Relaxed structures from a DFT study of an adlayer of atomic F on Si-terminated hexagonal MoSi2(10-11)

They can include metastable forms and reference structures, such as a clean host or a free molecule. Learned potentials proposed many of the starting structures, and made any amorphous part.

A slab (F8Mo18Si42), relaxed in rev-vdW-DF2 with the first 27 atoms held:
68
Lattice="10.3614 0 0 -1.1248 10.3002 0 0 0 22.5" pbc="T T F"
Si 4.466 0.665 6
Si 9.451 2.389 6.018
Si 7.545 4.098 6
Si 2.169 5.822 6.018
Si 0.262 7.532 6
Si 5.248 9.255 6.018
Si 1.502 1.751 6.596
Si 4.58 5.184 6.596
Si 7.659 8.617 6.596
Si 7.383 1.099 7.139
Mo 5.476 2.832 7.148
Si 0.1 4.532 7.139
Mo 8.555 6.265 7.148
Si 3.179 7.965 7.139
Mo 1.273 9.699 7.148
Mo 9.818 0.487 7.717
Mo 2.536 3.92 7.717
Mo 5.614 7.354 7.717
Si 3.408 1.566 8.296
Mo 8.417 3.292 8.287
Si 6.487 4.999 8.296
Mo 1.134 6.726 8.287
Si -0.796 8.433 8.296
Mo 4.213 10.159 8.287
Si 0.491 2.657 8.839
Si 3.57 6.09 8.839
Si 6.649 9.524 8.839
Si 1.386 0.377 9.38
Si 6.371 2.114 9.416
Si 4.47 3.802 9.362
Si 9.42 5.533 9.409
Si 7.54 7.237 9.385
Si 2.18 8.98 9.417
Si 1.46 4.903 10.044
Si 4.572 8.324 10.008
Si 8.76 1.47 10.06
Mo 2.337 2.567 10.518
Mo 5.434 5.993 10.462
Si 0.096 7.66 10.476
Mo 8.496 9.394 10.539
Si 4.235 0.841 10.627
Si 7.309 4.244 10.639
Mo 6.698 0.194 11.12
Mo 9.76 3.645 11.088
Mo 2.529 7.045 11.168
Mo 5.252 3.054 11.606
Mo 8.379 6.497 11.634
Mo 1.07 9.868 11.627
Si 3.373 4.69 11.746
Si 0.293 1.265 11.791
Si 6.389 8.099 11.753
Si 0.397 5.782 12.232
Si 3.554 9.175 12.204
Si 7.589 2.426 12.403
Si 8.653 0.125 12.669
Si 1.35 3.587 12.71
Si -0.624 8.363 12.69
Si 4.53 6.84 12.834
Si 5.728 4.83 13.328
F 7.295 5.519 13.441
F 4.096 1.946 13.589
Si 3.182 0.561 13.695
F 7.948 2.716 13.974
F 3.409 9.834 14.113
F 1.43 3.076 14.239
F 7.679 9.902 14.198
F 5.544 4.403 14.868
F 2.52 0.658 15.138

A slab (F12Mo18Si42), relaxed in rev-vdW-DF2 with the first 27 atoms held:
72
Lattice="10.3614 0 0 -1.1248 10.3002 0 0 0 22.5" pbc="T T F"
Si 4.466 0.665 6
Si 9.451 2.389 6.018
Si 7.545 4.098 6
Si 2.169 5.822 6.018
Si 0.262 7.532 6
Si 5.248 9.255 6.018
Si 1.502 1.751 6.596
Si 4.58 5.184 6.596
Si 7.659 8.617 6.596
Si 7.383 1.099 7.139
Mo 5.476 2.832 7.148
Si 0.1 4.532 7.139
Mo 8.555 6.265 7.148
Si 3.179 7.965 7.139
Mo 1.273 9.699 7.148
Mo 9.818 0.487 7.717
Mo 2.536 3.92 7.717
Mo 5.614 7.354 7.717
Si 3.408 1.566 8.296
Mo 8.417 3.292 8.287
Si 6.487 4.999 8.296
Mo 1.134 6.726 8.287
Si -0.796 8.433 8.296
Mo 4.213 10.159 8.287
Si 0.491 2.657 8.839
Si 3.57 6.09 8.839
Si 6.649 9.524 8.839
Si 4.482 3.813 9.349
Si 1.397 0.368 9.361
Si 6.367 2.122 9.41
Si 9.448 5.545 9.409
Si 7.568 7.238 9.367
Si 2.16 8.954 9.406
Si 8.744 1.459 10.018
Si 1.486 4.876 9.991
Si 4.55 8.304 10.093
Si 4.252 0.839 10.533
Mo 5.487 5.977 10.466
Mo 8.5 9.417 10.494
Mo 2.346 2.515 10.61
Si 7.357 4.227 10.598
Si 0.05 7.693 10.596
Mo 9.787 3.588 11.082
Mo 6.662 0.179 11.157
Mo 2.493 7.046 11.245
Mo 5.261 3.074 11.591
Mo 8.395 6.456 11.642
Mo 1.058 9.867 11.59
Si 0.256 1.239 11.709
Si 3.333 4.692 11.707
Si 6.51 8.127 11.655
Si 0.402 5.75 12.112
Si 3.455 9.319 12.152
Si 7.584 2.453 12.399
Si 8.617 0.101 12.651
Si 1.334 3.618 12.781
Si 5.803 5.177 12.787
Si 2.901 1.281 13.11
F 4.359 2.049 13.443
F 7.282 5.483 13.52
Si 3.068 6.833 13.635
F -0.081 8.92 13.551
Si 9.368 7.536 13.744
F 7.886 2.716 13.978
F 4.923 6.049 13.989
F 7.611 10.226 14.235
F 1.123 3.34 14.353
F 2.421 1.126 14.629
F 0.071 6.659 14.606
F 3.429 8.08 14.6
F 2.554 5.75 14.693
F 8.286 7.856 14.869

A slab (F12Mo18Si42), relaxed in rev-vdW-DF2 with the first 27 atoms held:
72
Lattice="10.3614 0 0 -1.1248 10.3002 0 0 0 22.5" pbc="T T F"
Si 4.466 0.665 6
Si 9.451 2.389 6.018
Si 7.545 4.098 6
Si 2.169 5.822 6.018
Si 0.262 7.532 6
Si 5.248 9.255 6.018
Si 1.502 1.751 6.596
Si 4.58 5.184 6.596
Si 7.659 8.617 6.596
Si 7.383 1.099 7.139
Mo 5.476 2.832 7.148
Si 0.1 4.532 7.139
Mo 8.555 6.265 7.148
Si 3.179 7.965 7.139
Mo 1.273 9.699 7.148
Mo 9.818 0.487 7.717
Mo 2.536 3.92 7.717
Mo 5.614 7.354 7.717
Si 3.408 1.566 8.296
Mo 8.417 3.292 8.287
Si 6.487 4.999 8.296
Mo 1.134 6.726 8.287
Si -0.796 8.433 8.296
Mo 4.213 10.159 8.287
Si 0.491 2.657 8.839
Si 3.57 6.09 8.839
Si 6.649 9.524 8.839
Si 1.404 0.366 9.364
Si 6.38 2.11 9.393
Si 4.461 3.81 9.357
Si 9.464 5.555 9.421
Si 7.551 7.241 9.374
Si 2.147 8.948 9.425
Si 8.777 1.445 9.99
Si 1.518 4.888 10.026
Si 4.557 8.29 10.089
Si 4.275 0.833 10.469
Mo 5.438 5.972 10.49
Mo 8.491 9.414 10.521
Mo 2.354 2.533 10.561
Si 7.326 4.286 10.594
Si 0.055 7.726 10.641
Mo 9.761 3.597 11.098
Mo 6.682 0.156 11.156
Mo 2.492 7.051 11.228
Mo 5.291 2.986 11.584
Mo 1.096 9.943 11.609
Si 0.311 1.256 11.722
Mo 8.369 6.435 11.654
Si 6.508 8.131 11.686
Si 3.442 4.694 11.775
Si 7.694 2.346 12.097
Si 0.405 5.768 12.149
Si 3.452 9.307 12.14
Si 8.655 0.155 12.709
Si 1.386 3.628 12.734
Si 3.808 1.409 12.918
F 7.23 5.331 13.467
F -0.099 8.913 13.569
Si 6.202 4.009 13.723
Si 3.163 7.018 13.718
Si 9.363 7.524 13.762
F 4.769 7.123 13.944
F 1.28 3.063 14.232
F 7.588 10.241 14.292
F 3.532 1.448 14.502
F 7.287 3.06 14.508
F 2.763 5.708 14.562
F 0.076 6.605 14.574
F 2.608 8.227 14.636
F 5.277 4.518 14.91
F 8.3 7.838 14.902

A slab (F12Mo18Si42), relaxed in rev-vdW-DF2 with the first 27 atoms held:
72
Lattice="10.3614 0 0 -1.1248 10.3002 0 0 0 22.5" pbc="T T F"
Si 4.466 0.665 6
Si 9.451 2.389 6.018
Si 7.545 4.098 6
Si 2.169 5.822 6.018
Si 0.262 7.532 6
Si 5.248 9.255 6.018
Si 1.502 1.751 6.596
Si 4.58 5.184 6.596
Si 7.659 8.617 6.596
Si 7.383 1.099 7.139
Mo 5.476 2.832 7.148
Si 0.1 4.532 7.139
Mo 8.555 6.265 7.148
Si 3.179 7.965 7.139
Mo 1.273 9.699 7.148
Mo 9.818 0.487 7.717
Mo 2.536 3.92 7.717
Mo 5.614 7.354 7.717
Si 3.408 1.566 8.296
Mo 8.417 3.292 8.287
Si 6.487 4.999 8.296
Mo 1.134 6.726 8.287
Si -0.796 8.433 8.296
Mo 4.213 10.159 8.287
Si 0.491 2.657 8.839
Si 3.57 6.09 8.839
Si 6.649 9.524 8.839
Si 4.482 3.813 9.349
Si 1.397 0.368 9.361
Si 6.367 2.123 9.41
Si 9.448 5.545 9.409
Si 7.568 7.239 9.367
Si 2.161 8.954 9.406
Si 8.744 1.459 10.018
Si 1.486 4.876 9.991
Si 4.551 8.304 10.093
Si 4.252 0.839 10.533
Mo 5.487 5.977 10.465
Mo 8.5 9.417 10.494
Mo 2.346 2.515 10.611
Si 7.357 4.227 10.598
Si 0.05 7.693 10.595
Mo 9.787 3.588 11.083
Mo 6.662 0.18 11.156
Mo 2.494 7.047 11.245
Mo 5.261 3.074 11.591
Mo 8.394 6.456 11.642
Mo 1.058 9.867 11.589
Si 0.257 1.239 11.708
Si 3.332 4.691 11.707
Si 6.51 8.128 11.655
Si 0.401 5.752 12.112
Si 3.455 9.319 12.152
Si 7.583 2.452 12.4
Si 8.617 0.102 12.651
Si 1.334 3.619 12.783
Si 5.803 5.176 12.785
Si 2.899 1.283 13.108
F 4.359 2.048 13.444
F 7.278 5.485 13.524
Si 3.079 6.834 13.635
F -0.081 8.92 13.554
Si 9.367 7.537 13.745
F 7.885 2.716 13.978
F 4.917 6.05 13.987
F 7.612 10.227 14.234
F 1.122 3.344 14.355
F 2.417 1.13 14.626
F 0.067 6.655 14.605
F 3.445 8.082 14.596
F 2.554 5.758 14.695
F 8.285 7.857 14.869

A slab (F12Mo18Si42), relaxed in rev-vdW-DF2 with the first 27 atoms held:
72
Lattice="10.3614 0 0 -1.1248 10.3002 0 0 0 22.5" pbc="T T F"
Si 4.466 0.665 6
Si 9.451 2.389 6.018
Si 7.545 4.098 6
Si 2.169 5.822 6.018
Si 0.262 7.532 6
Si 5.248 9.255 6.018
Si 1.502 1.751 6.596
Si 4.58 5.184 6.596
Si 7.659 8.617 6.596
Si 7.383 1.099 7.139
Mo 5.476 2.832 7.148
Si 0.1 4.532 7.139
Mo 8.555 6.265 7.148
Si 3.179 7.965 7.139
Mo 1.273 9.699 7.148
Mo 9.818 0.487 7.717
Mo 2.536 3.92 7.717
Mo 5.614 7.354 7.717
Si 3.408 1.566 8.296
Mo 8.417 3.292 8.287
Si 6.487 4.999 8.296
Mo 1.134 6.726 8.287
Si -0.796 8.433 8.296
Mo 4.213 10.159 8.287
Si 0.491 2.657 8.839
Si 3.57 6.09 8.839
Si 6.649 9.524 8.839
Si 1.404 0.366 9.364
Si 6.38 2.11 9.393
Si 4.461 3.81 9.357
Si 9.464 5.555 9.421
Si 7.551 7.241 9.374
Si 2.147 8.948 9.425
Si 8.777 1.445 9.99
Si 1.518 4.888 10.027
Si 4.557 8.29 10.089
Si 4.275 0.833 10.469
Mo 5.438 5.972 10.49
Mo 8.491 9.414 10.522
Mo 2.354 2.533 10.561
Si 7.326 4.286 10.594
Si 0.055 7.726 10.642
Mo 9.761 3.597 11.098
Mo 6.682 0.156 11.156
Mo 2.493 7.051 11.228
Mo 5.291 2.986 11.585
Mo 1.096 9.944 11.609
Si 0.311 1.257 11.723
Mo 8.369 6.435 11.654
Si 6.508 8.131 11.686
Si 3.442 4.694 11.776
Si 7.695 2.345 12.097
Si 0.405 5.768 12.149
Si 3.452 9.307 12.14
Si 8.656 0.155 12.708
Si 1.386 3.628 12.734
Si 3.808 1.408 12.918
F 7.228 5.333 13.467
F -0.099 8.913 13.568
Si 6.203 4.008 13.722
Si 3.162 7.018 13.719
Si 9.364 7.523 13.762
F 4.768 7.128 13.946
F 1.28 3.062 14.233
F 7.59 10.239 14.291
F 3.535 1.448 14.503
F 7.294 3.059 14.502
F 2.769 5.702 14.558
F 0.078 6.604 14.573
F 2.6 8.221 14.639
F 5.282 4.511 14.915
F 8.301 7.836 14.902

A slab (F16Mo18Si42), relaxed in rev-vdW-DF2 with the first 27 atoms held:
76
Lattice="10.3614 0 0 -1.1248 10.3002 0 0 0 22.5" pbc="T T F"
Si 4.466 0.665 6
Si 9.451 2.389 6.018
Si 7.545 4.098 6
Si 2.169 5.822 6.018
Si 0.262 7.532 6
Si 5.248 9.255 6.018
Si 1.502 1.751 6.596
Si 4.58 5.184 6.596
Si 7.659 8.617 6.596
Si 7.383 1.099 7.139
Mo 5.476 2.832 7.148
Si 0.1 4.532 7.139
Mo 8.555 6.265 7.148
Si 3.179 7.965 7.139
Mo 1.273 9.699 7.148
Mo 9.818 0.487 7.717
Mo 2.536 3.92 7.717
Mo 5.614 7.354 7.717
Si 3.408 1.566 8.296
Mo 8.417 3.292 8.287
Si 6.487 4.999 8.296
Mo 1.134 6.726 8.287
Si -0.796 8.433 8.296
Mo 4.213 10.159 8.287
Si 0.491 2.657 8.839
Si 3.57 6.09 8.839
Si 6.649 9.524 8.839
Si 1.414 0.364 9.323
Si 4.493 3.82 9.333
Si 7.561 7.234 9.342
Si 6.361 2.103 9.398
Si 9.454 5.548 9.412
Si 2.182 8.956 9.416
Si 1.492 4.861 10.027
Si 8.728 1.433 10.074
Si 4.588 8.287 10.087
Mo 2.366 2.547 10.467
Si 7.378 4.264 10.534
Mo 5.481 5.966 10.543
Mo 8.533 9.414 10.471
Si 4.259 0.861 10.57
Si 0.062 7.727 10.631
Mo 6.67 0.17 11.207
Mo 2.474 7.042 11.213
Mo 9.787 3.568 11.251
Si 0.332 1.256 11.517
Mo 5.282 3.03 11.551
Si 3.416 4.739 11.601
Mo 8.389 6.499 11.618
Si 6.555 8.184 11.662
Mo 1.07 9.971 11.654
Si 0.396 5.774 12.112
Si 3.415 9.291 12.079
Si 7.598 2.445 12.222
Si 5.958 4.953 12.924
F 7.512 5.414 13.427
Si 2.857 1.241 13.484
F 4.278 2.104 13.477
F -0.139 9.018 13.53
Si 0.093 3.087 13.579
Si 6.987 0.26 13.664
Si 3.044 7.079 13.723
Si 9.363 7.606 13.681
F 1.913 2.776 13.781
F 4.605 7.441 14.042
F 7.483 1.922 14.083
F 10.134 1.643 14.244
F 0.172 6.639 14.321
F 5.328 4.943 14.395
F 7.068 9.819 14.392
F 2.777 5.692 14.489
F 2.313 8.183 14.636
F 5.772 0.138 14.698
F -0.047 4.055 14.834
F 2.753 0.758 14.992
F 8.441 7.787 14.958

A slab (F16Mo18Si42), relaxed in rev-vdW-DF2 with the first 27 atoms held:
76
Lattice="10.3614 0 0 -1.1248 10.3002 0 0 0 22.5" pbc="T T F"
Si 4.466 0.665 6
Si 9.451 2.389 6.018
Si 7.545 4.098 6
Si 2.169 5.822 6.018
Si 0.262 7.532 6
Si 5.248 9.255 6.018
Si 1.502 1.751 6.596
Si 4.58 5.184 6.596
Si 7.659 8.617 6.596
Si 7.383 1.099 7.139
Mo 5.476 2.832 7.148
Si 0.1 4.532 7.139
Mo 8.555 6.265 7.148
Si 3.179 7.965 7.139
Mo 1.273 9.699 7.148
Mo 9.818 0.487 7.717
Mo 2.536 3.92 7.717
Mo 5.614 7.354 7.717
Si 3.408 1.566 8.296
Mo 8.417 3.292 8.287
Si 6.487 4.999 8.296
Mo 1.134 6.726 8.287
Si -0.796 8.433 8.296
Mo 4.213 10.159 8.287
Si 0.491 2.657 8.839
Si 3.57 6.09 8.839
Si 6.649 9.524 8.839
Si 1.414 0.364 9.322
Si 4.493 3.82 9.333
Si 7.562 7.234 9.342
Si 6.361 2.103 9.398
Si 9.455 5.547 9.412
Si 2.182 8.955 9.415
Si 1.492 4.862 10.027
Si 8.728 1.433 10.074
Si 4.588 8.287 10.087
Mo 2.366 2.547 10.467
Si 7.379 4.264 10.533
Mo 5.481 5.966 10.543
Mo 8.534 9.414 10.471
Si 4.26 0.861 10.569
Si 0.063 7.727 10.631
Mo 6.671 0.169 11.207
Mo 2.474 7.042 11.214
Mo 9.788 3.569 11.25
Si 0.332 1.256 11.518
Mo 5.282 3.029 11.55
Si 3.416 4.738 11.601
Mo 8.389 6.499 11.618
Si 6.556 8.183 11.661
Mo 1.07 9.971 11.653
Si 0.396 5.775 12.113
Si 3.416 9.291 12.08
Si 7.599 2.447 12.223
Si 5.958 4.952 12.923
F 7.512 5.413 13.427
Si 2.858 1.242 13.482
F 4.282 2.102 13.477
F -0.139 9.018 13.53
Si 0.097 3.09 13.578
Si 6.996 0.259 13.661
Si 3.045 7.079 13.723
Si 9.361 7.607 13.68
F 1.918 2.777 13.777
F 4.606 7.44 14.043
F 7.49 1.929 14.077
F 10.14 1.647 14.246
F 0.17 6.641 14.322
F 5.328 4.942 14.395
F 7.087 9.831 14.384
F 2.777 5.692 14.49
F 2.315 8.183 14.637
F 5.79 0.139 14.705
F -0.038 4.058 14.833
F 2.753 0.759 14.99
F 8.439 7.788 14.957

A slab (F16Mo18Si42), relaxed in rev-vdW-DF2 with the first 27 atoms held:
76
Lattice="10.3614 0 0 -1.1248 10.3002 0 0 0 22.5" pbc="T T F"
Si 4.466 0.665 6
Si 9.451 2.389 6.018
Si 7.545 4.098 6
Si 2.169 5.822 6.018
Si 0.262 7.532 6
Si 5.248 9.255 6.018
Si 1.502 1.751 6.596
Si 4.58 5.184 6.596
Si 7.659 8.617 6.596
Si 7.383 1.099 7.139
Mo 5.476 2.832 7.148
Si 0.1 4.532 7.139
Mo 8.555 6.265 7.148
Si 3.179 7.965 7.139
Mo 1.273 9.699 7.148
Mo 9.818 0.487 7.717
Mo 2.536 3.92 7.717
Mo 5.614 7.354 7.717
Si 3.408 1.566 8.296
Mo 8.417 3.292 8.287
Si 6.487 4.999 8.296
Mo 1.134 6.726 8.287
Si -0.796 8.433 8.296
Mo 4.213 10.159 8.287
Si 0.491 2.657 8.839
Si 3.57 6.09 8.839
Si 6.649 9.524 8.839
Si 1.406 0.379 9.331
Si 4.487 3.814 9.323
Si 7.579 7.23 9.323
Si 6.359 2.093 9.409
Si 9.465 5.534 9.4
Si 2.174 8.967 9.415
Si 8.721 1.452 10.118
Si 1.482 4.875 10.051
Si 4.544 8.305 10.093
Mo 2.363 2.555 10.466
Mo 5.472 5.971 10.516
Mo 8.539 9.43 10.459
Si 4.272 0.858 10.582
Si 7.366 4.233 10.556
Si 0.057 7.758 10.614
Mo 9.8 3.595 11.186
Mo 2.446 7.066 11.227
Mo 6.731 0.136 11.265
Mo 5.245 3.051 11.545
Si 0.323 1.287 11.573
Si 3.408 4.769 11.6
Mo 8.387 6.486 11.608
Si 6.522 8.111 11.557
Mo 1.077 10.002 11.649
Si 0.36 5.85 12.121
Si 3.447 9.314 12.153
Si 7.541 2.498 12.348
Si 5.919 5.011 12.888
F 7.513 5.397 13.371
Si 2.845 1.271 13.469
F 4.289 2.094 13.502
Si 0.181 3.463 13.525
Si 8.897 7.823 13.626
F -0.415 9.073 13.609
Si 6.535 10.213 13.553
F 1.919 2.825 13.754
Si 2.833 7.08 13.752
F 9.088 0.573 13.913
F 7.575 2.646 13.98
F 0.501 4.95 14.186
F 4.225 7.798 14.227
F 7.411 8.591 14.197
F 5.335 5.241 14.357
F 2.886 5.663 14.501
F 1.737 7.891 14.603
F -0.291 2.719 14.843
F 5.653 10.266 14.871
F 2.704 0.786 14.977
F 9.186 7.099 15.011

A slab (F16Mo18Si42), relaxed in rev-vdW-DF2 with the first 27 atoms held:
76
Lattice="10.3614 0 0 -1.1248 10.3002 0 0 0 22.5" pbc="T T F"
Si 4.466 0.665 6
Si 9.451 2.389 6.018
Si 7.545 4.098 6
Si 2.169 5.822 6.018
Si 0.262 7.532 6
Si 5.248 9.255 6.018
Si 1.502 1.751 6.596
Si 4.58 5.184 6.596
Si 7.659 8.617 6.596
Si 7.383 1.099 7.139
Mo 5.476 2.832 7.148
Si 0.1 4.532 7.139
Mo 8.555 6.265 7.148
Si 3.179 7.965 7.139
Mo 1.273 9.699 7.148
Mo 9.818 0.487 7.717
Mo 2.536 3.92 7.717
Mo 5.614 7.354 7.717
Si 3.408 1.566 8.296
Mo 8.417 3.292 8.287
Si 6.487 4.999 8.296
Mo 1.134 6.726 8.287
Si -0.796 8.433 8.296
Mo 4.213 10.159 8.287
Si 0.491 2.657 8.839
Si 3.57 6.09 8.839
Si 6.649 9.524 8.839
Si 1.395 0.371 9.332
Si 4.499 3.8 9.307
Si 7.583 7.239 9.326
Si 6.376 2.085 9.409
Si 9.461 5.538 9.404
Si 2.162 8.96 9.412
Si 8.745 1.46 10.147
Si 1.454 4.873 10.056
Si 4.562 8.295 10.059
Mo 2.355 2.533 10.473
Mo 5.481 5.971 10.484
Mo 8.544 9.44 10.458
Si 4.26 0.851 10.585
Si 7.362 4.243 10.57
Si 0.068 7.743 10.616
Mo 9.788 3.628 11.175
Mo 6.745 0.146 11.26
Mo 2.509 7.026 11.27
Si 3.396 4.708 11.519
Si 6.533 8.134 11.547
Si 0.374 1.31 11.611
Mo 5.229 3.03 11.555
Mo 8.369 6.5 11.616
Mo 1.084 9.937 11.622
Si 3.469 9.283 12.086
Si 0.345 5.878 12.194
Si 7.554 2.534 12.347
Si 5.789 5.052 12.779
Si 7.767 0.002 13.534
F 4.225 2.032 13.526
Si 0.317 3.614 13.488
F 1.934 3.451 13.605
F 7.152 5.506 13.614
Si 3.417 6.911 13.577
Si 8.917 7.829 13.62
F -0.263 8.977 13.624
Si 3.18 0.747 13.727
F 9.21 0.688 13.838
F 7.616 2.705 13.972
F 0.444 5.327 13.991
F 4.646 5.517 14.05
F 4.581 7.921 14.105
F 7.508 8.721 14.185
F 2.978 10.085 14.649
F 2.085 1.202 14.797
F 6.943 0.098 14.885
F -0.23 3.055 14.863
F 2.547 6.674 14.887
F 9.141 7.134 15.036

A slab (F18Mo18Si42), relaxed in rev-vdW-DF2 with the first 27 atoms held:
78
Lattice="10.3614 0 0 -1.1248 10.3002 0 0 0 22.5" pbc="T T F"
Si 4.466 0.665 6
Si 9.451 2.389 6.018
Si 7.545 4.098 6
Si 2.169 5.822 6.018
Si 0.262 7.532 6
Si 5.248 9.255 6.018
Si 1.502 1.751 6.596
Si 4.58 5.184 6.596
Si 7.659 8.617 6.596
Si 7.383 1.099 7.139
Mo 5.476 2.832 7.148
Si 0.1 4.532 7.139
Mo 8.555 6.265 7.148
Si 3.179 7.965 7.139
Mo 1.273 9.699 7.148
Mo 9.818 0.487 7.717
Mo 2.536 3.92 7.717
Mo 5.614 7.354 7.717
Si 3.408 1.566 8.296
Mo 8.417 3.292 8.287
Si 6.487 4.999 8.296
Mo 1.134 6.726 8.287
Si -0.796 8.433 8.296
Mo 4.213 10.159 8.287
Si 0.491 2.657 8.839
Si 3.57 6.09 8.839
Si 6.649 9.524 8.839
Si 1.426 0.358 9.345
Si 4.483 3.804 9.317
Si 7.56 7.234 9.323
Si 6.339 2.084 9.421
Si 9.457 5.533 9.415
Si 2.175 8.982 9.432
Si 8.758 1.424 10.044
Si 1.48 4.869 10.067
Si 4.582 8.295 10.055
Mo 5.455 5.994 10.449
Mo 2.374 2.556 10.465
Mo 8.542 9.423 10.465
Si 7.34 4.344 10.644
Si 0.076 7.766 10.614
Si 4.296 0.867 10.68
Mo 6.778 0.131 11.24
Mo 9.77 3.6 11.157
Mo 2.477 7.031 11.183
Si 0.367 1.3 11.518
Mo 5.231 3.08 11.605
Si 3.469 4.79 11.574
Mo 8.37 6.516 11.642
Si 6.568 8.165 11.609
Mo 1.121 9.953 11.656
Si 7.632 2.399 12.07
Si 0.352 5.828 12.145
Si 3.576 9.14 12.149
F 6.02 4.293 13.401
F -0.056 8.97 13.435
F 2.835 0.873 13.473
F 1.839 3.154 13.529
Si 0.263 3.521 13.464
Si 7.786 0.304 13.584
F 9.397 0.578 13.649
Si 4.217 1.86 13.646
Si 2.926 7.023 13.629
Si 7.177 5.517 13.658
Si 9.125 7.789 13.662
F 7.594 2.16 13.851
F 0.6 5.191 13.935
F 4.076 8.324 13.868
F 5.08 0.668 14.318
F 3.644 5.785 14.339
F 7.896 8.615 14.317
F 6.25 6.499 14.52
F 8.066 4.744 14.744
F 1.89 7.538 14.722
F -0.284 2.951 14.836
F 3.933 2.778 14.915
F -0.696 7.106 14.998
F 6.215 10.232 15.051

A slab (F18Mo18Si42), relaxed in rev-vdW-DF2 with the first 27 atoms held:
78
Lattice="10.3614 0 0 -1.1248 10.3002 0 0 0 22.5" pbc="T T F"
Si 4.466 0.665 6
Si 9.451 2.389 6.018
Si 7.545 4.098 6
Si 2.169 5.822 6.018
Si 0.262 7.532 6
Si 5.248 9.255 6.018
Si 1.502 1.751 6.596
Si 4.58 5.184 6.596
Si 7.659 8.617 6.596
Si 7.383 1.099 7.139
Mo 5.476 2.832 7.148
Si 0.1 4.532 7.139
Mo 8.555 6.265 7.148
Si 3.179 7.965 7.139
Mo 1.273 9.699 7.148
Mo 9.818 0.487 7.717
Mo 2.536 3.92 7.717
Mo 5.614 7.354 7.717
Si 3.408 1.566 8.296
Mo 8.417 3.292 8.287
Si 6.487 4.999 8.296
Mo 1.134 6.726 8.287
Si -0.796 8.433 8.296
Mo 4.213 10.159 8.287
Si 0.491 2.657 8.839
Si 3.57 6.09 8.839
Si 6.649 9.524 8.839
Si 1.414 0.358 9.324
Si 4.493 3.792 9.324
Si 7.572 7.225 9.324
Si 6.366 2.102 9.424
Si 9.445 5.535 9.424
Si 2.162 8.969 9.424
Si 8.767 1.418 10.038
Si 1.485 4.851 10.038
Si 4.564 8.285 10.038
Mo 2.384 2.551 10.464
Mo 5.464 5.985 10.464
Mo 8.542 9.418 10.464
Si 4.3 0.907 10.661
Si 7.379 4.34 10.66
Si 0.096 7.774 10.66
Mo 6.71 0.13 11.179
Mo 9.789 3.563 11.178
Mo 2.506 6.996 11.178
Si 0.389 1.298 11.549
Si 3.468 4.732 11.549
Si 6.547 8.165 11.549
Mo 5.311 3.108 11.639
Mo 8.39 6.541 11.639
Mo 1.108 9.975 11.64
Si 7.669 2.322 12.106
Si 0.386 5.755 12.104
Si 3.465 9.188 12.107
F 1.967 3.316 13.407
F 5.044 6.745 13.411
F 8.121 10.183 13.411
Si 7.627 0.072 13.479
F 3.007 0.948 13.506
Si 0.347 3.506 13.478
F 6.086 4.381 13.506
Si 3.424 6.936 13.478
F 9.167 7.812 13.508
Si 4.349 1.959 13.716
Si 7.427 5.392 13.717
Si 0.145 8.826 13.716
F 7.758 1.709 14.03
F 0.475 5.138 14.035
F 3.557 8.574 14.029
F 5.271 0.864 14.475
F 8.349 4.297 14.476
F 1.07 7.733 14.475
F -0.014 2.646 14.759
F 3.062 6.085 14.764
F 6.141 9.518 14.763
F 3.965 2.913 14.935
F 7.043 6.345 14.937
F -0.24 9.78 14.935

A slab (F18Mo18Si42), relaxed in rev-vdW-DF2 with the first 27 atoms held:
78
Lattice="10.3614 0 0 -1.1248 10.3002 0 0 0 22.5" pbc="T T F"
Si 4.466 0.665 6
Si 9.451 2.389 6.018
Si 7.545 4.098 6
Si 2.169 5.822 6.018
Si 0.262 7.532 6
Si 5.248 9.255 6.018
Si 1.502 1.751 6.596
Si 4.58 5.184 6.596
Si 7.659 8.617 6.596
Si 7.383 1.099 7.139
Mo 5.476 2.832 7.148
Si 0.1 4.532 7.139
Mo 8.555 6.265 7.148
Si 3.179 7.965 7.139
Mo 1.273 9.699 7.148
Mo 9.818 0.487 7.717
Mo 2.536 3.92 7.717
Mo 5.614 7.354 7.717
Si 3.408 1.566 8.296
Mo 8.417 3.292 8.287
Si 6.487 4.999 8.296
Mo 1.134 6.726 8.287
Si -0.796 8.433 8.296
Mo 4.213 10.159 8.287
Si 0.491 2.657 8.839
Si 3.57 6.09 8.839
Si 6.649 9.524 8.839
Si 1.416 0.358 9.329
Si 4.495 3.791 9.329
Si 7.574 7.225 9.329
Si 6.366 2.1 9.424
Si 9.445 5.534 9.424
Si 2.162 8.967 9.424
Si 8.782 1.415 10.022
Si 1.5 4.849 10.023
Si 4.579 8.282 10.023
Mo 2.384 2.547 10.468
Mo 5.463 5.98 10.468
Mo 8.542 9.414 10.468
Si 4.302 0.903 10.651
Si 7.38 4.337 10.651
Si 0.098 7.771 10.651
Mo 6.724 0.128 11.19
Mo 9.803 3.562 11.19
Mo 2.52 6.995 11.19
Si 0.384 1.294 11.564
Mo 5.305 3.088 11.643
Si 3.463 4.727 11.565
Mo 8.384 6.521 11.643
Si 6.541 8.16 11.565
Mo 1.101 9.954 11.643
Si 7.683 2.324 12.045
Si 0.401 5.757 12.045
Si 3.48 9.191 12.046
F 1.993 3.38 13.412
F 5.071 6.813 13.415
F 8.151 10.246 13.413
F 2.895 0.965 13.462
F 5.974 4.399 13.461
F 9.052 7.831 13.461
Si 7.65 0.063 13.572
Si 0.366 3.497 13.572
Si 3.444 6.93 13.572
Si 4.315 1.862 13.693
Si 7.394 5.295 13.693
Si 0.111 8.728 13.693
F 5.132 0.63 14.358
F 7.596 1.431 14.447
F 8.211 4.062 14.357
F 0.313 4.864 14.448
F 0.927 7.495 14.358
F 3.391 8.299 14.447
F 0.028 2.317 14.584
F 3.103 5.753 14.585
F 6.185 9.185 14.585
F 4.015 2.776 14.96
F 7.096 6.209 14.96
F -0.189 9.642 14.96
